Relaxed crystal structures

Y12Ni5Ga2 (Imm2), relaxed in r2SCAN:
{"group": "Imm2", "cell": {"a": 9.751, "b": 9.701, "c": 9.789}, "sites": [["Ga", "2a", 0, 0, 0], ["Ga", "2b", 0, 0.5, 0.1272], ["Ni", "2b", 0, 0.5, 0.8751], ["Ni", "4c", 0.1167, 0, 0.4934], ["Ni", "4d", 0, 0.382, 0.4952], ["Y", "8e", 0.1904, 0.3028, 0.9964], ["Y", "4c", 0.302, 0, 0.1893], ["Y", "4c", 0.2829, 0, 0.8219], ["Y", "4d", 0, 0.1938, 0.2988], ["Y", "4d", 0, 0.1941, 0.6913]]}

Y12Ni5Al2 (Imm2), relaxed in r2SCAN:
{"group": "Imm2", "cell": {"a": 9.813, "b": 9.76, "c": 9.792}, "sites": [["Al", "2a", 0, 0, 0], ["Al", "2b", 0, 0.5, 0.1235], ["Ni", "2b", 0, 0.5, 0.8768], ["Ni", "4c", 0.1163, 0, 0.4949], ["Ni", "4d", 0, 0.3827, 0.4916], ["Y", "8e", 0.1931, 0.3011, 0.9938], ["Y", "4c", 0.3047, 0, 0.1883], ["Y", "4c", 0.2808, 0, 0.8207], ["Y", "4d", 0, 0.1933, 0.2969], ["Y", "4d", 0, 0.1941, 0.6892]]}

Y6Co2Sn (Immm), relaxed in r2SCAN:
{"group": "Immm", "cell": {"a": 9.588, "b": 9.71, "c": 9.963}, "sites": [["Y", "8n", 0.2875, 0.1841, 0], ["Y", "8m", 0.3014, 0, 0.3161], ["Y", "8l", 0, 0.2137, 0.228], ["Co", "4j", 0.5, 0, 0.1088], ["Co", "4g", 0, 0.3853, 0], ["Sn", "2c", 0.5, 0.5, 0], ["Sn", "2a", 0, 0, 0]]}

Y6Rh2Sn (Immm), no spin, relaxed in r2SCAN:
{"group": "Immm", "cell": {"a": 9.493, "b": 9.741, "c": 10.262}, "sites": [["Y", "8n", 0.2863, 0.1805, 0], ["Y", "8m", 0.3102, 0, 0.3289], ["Y", "8l", 0, 0.204, 0.2356], ["Rh", "4j", 0.5, 0, 0.1294], ["Rh", "4g", 0, 0.3357, 0], ["Sn", "2c", 0.5, 0.5, 0], ["Sn", "2a", 0, 0, 0]]}

La12Ni5Sn2 (Imm2), relaxed in r2SCAN:
{"group": "Imm2", "cell": {"a": 10.695, "b": 10.177, "c": 10.233}, "sites": [["Sn", "2a", 0, 0, 0], ["Sn", "2b", 0, 0.5, 0.1414], ["Ni", "2b", 0, 0.5, 0.862], ["Ni", "4c", 0.1219, 0, 0.5021], ["Ni", "4d", 0, 0.3835, 0.4545], ["La", "8e", 0.1926, 0.3188, 0.9732], ["La", "4c", 0.3189, 0, 0.1594], ["La", "4c", 0.2578, 0, 0.8123], ["La", "4d", 0, 0.1889, 0.2853], ["La", "4d", 0, 0.194, 0.6547]]}

Y6Ni2In (Immm), relaxed in r2SCAN:
{"group": "Immm", "cell": {"a": 9.416, "b": 9.782, "c": 10.059}, "sites": [["Y", "8n", 0.2926, 0.1818, 0], ["Y", "8m", 0.3065, 0, 0.3259], ["Y", "8l", 0, 0.2048, 0.2304], ["Ni", "4j", 0.5, 0, 0.1224], ["Ni", "4g", 0, 0.3563, 0], ["In", "2c", 0.5, 0.5, 0], ["In", "2a", 0, 0, 0]]}

Y11Ni6Cd2 (Cm), relaxed in r2SCAN:
{"group": "Im", "cell": {"a": 9.647, "b": 9.534, "c": 9.732, "beta": 90.41}, "sites": [["Cd", "2a", 0, 0, 0], ["Cd", "2a", 0.2932, 0, 0.1739], ["Y", "2a", 0.3052, 0, 0.8116], ["Y", "2a", 0.7052, 0, 0.1971], ["Y", "2a", 0.6943, 0, 0.8151], ["Y", "4b", 0.0068, 0.1832, 0.3021], ["Y", "4b", 0.9968, 0.195, 0.7021], ["Y", "4b", 0.1892, 0.3013, 0.0039], ["Y", "4b", 0.8121, 0.3083, 0.9965], ["Ni", "2a", 0.1222, 0, 0.5425], ["Ni", "2a", 0.8837, 0, 0.4903], ["Ni", "2a", 0.498, 0, 0.3653], ["Ni", "2a", 0.5039, 0, 0.6134], ["Ni", "4b", 0.5101, 0.1195, 0.0039]]}
